Relaxed crystal structures

Rb2TlAgF6 (Fm-3m), relaxed in HSE06:
{"group": "Fm-3m", "cell": {"a": 9.138}, "sites": [["Rb", "8c", 0.25, 0.25, 0.25], ["Tl", "4a", 0, 0, 0], ["Ag", "4b", 0.5, 0.5, 0.5], ["F", "24e", 0.2362, 0, 0]]}

Rb2AgInF6 (Fm-3m), relaxed in HSE06:
{"group": "Fm-3m", "cell": {"a": 9.014}, "sites": [["Rb", "8c", 0.25, 0.25, 0.25], ["In", "4a", 0, 0, 0], ["Ag", "4b", 0.5, 0.5, 0.5], ["F", "24e", 0.2302, 0, 0]]}

Rb2AgGaF6 (Fm-3m), relaxed in HSE06:
{"group": "Fm-3m", "cell": {"a": 8.701}, "sites": [["Rb", "8c", 0.25, 0.25, 0.25], ["Ga", "4a", 0, 0, 0], ["Ag", "4b", 0.5, 0.5, 0.5], ["F", "24e", 0.2186, 0, 0]]}

Rb2CuGaF6 (Fm-3m), relaxed in HSE06:
{"group": "Fm-3m", "cell": {"a": 8.423}, "sites": [["Rb", "8c", 0.25, 0.25, 0.25], ["Ga", "4a", 0, 0, 0], ["Cu", "4b", 0.5, 0.5, 0.5], ["F", "24e", 0.2267, 0, 0]]}

Rb2AgInF6 (I4/m), relaxed in HSE06:
{"group": "I4/m", "cell": {"a": 6.306, "c": 9.118}, "sites": [["Rb", "4d", 0, 0.5, 0.25], ["In", "2a", 0, 0, 0], ["Ag", "2b", 0, 0, 0.5], ["F", "4e", 0, 0, 0.2283], ["F", "8h", 0.1812, 0.2757, 0]]}

Rb2AuGaF6 (I4/mmm), relaxed in HSE06:
{"group": "I4/mmm", "cell": {"a": 6.68, "c": 8.068}, "sites": [["Rb", "4d", 0, 0.5, 0.25], ["Ga", "2a", 0, 0, 0], ["Au", "2b", 0, 0, 0.5], ["F", "4e", 0, 0, 0.2463], ["F", "8h", 0.197, 0.197, 0]]}

Na2AgInF6 (R3), relaxed in HSE06:
{"group": "R3", "cell": {"a": 5.844, "c": 14.848}, "sites": [["In", "3a", 0, 0, 0], ["Na", "3a", 0, 0, 0.4974], ["Ag", "3a", 0, 0, 0.2636], ["Na", "3a", 0, 0, 0.7843], ["F", "9b", 0.0355, 0.3178, 0.0725], ["F", "9b", 0.2946, 0.251, 0.9089]]}

Na2TlAgF6 (R3), relaxed in HSE06:
{"group": "R3", "cell": {"a": 5.902, "c": 15.152}, "sites": [["Tl", "3a", 0, 0, 0], ["Na", "3a", 0, 0, 0.4976], ["Ag", "3a", 0, 0, 0.2701], ["Na", "3a", 0, 0, 0.7871], ["F", "9b", 0.0341, 0.3314, 0.07], ["F", "9b", 0.2961, 0.259, 0.9045]]}

Na2TlAgF6 (R3), relaxed in HSE06:
{"group": "R3", "cell": {"a": 5.867, "c": 15.43}, "sites": [["Tl", "3a", 0, 0, 0.16], ["Ag", "3a", 0, 0, 0.3771], ["Na", "3a", 0, 0, 0.6498], ["Na", "3a", 0, 0, 0.8603], ["F", "9b", 0.2868, -0.0154, 0.2455], ["F", "9b", 0.3433, 0.2798, 0.0882]]}
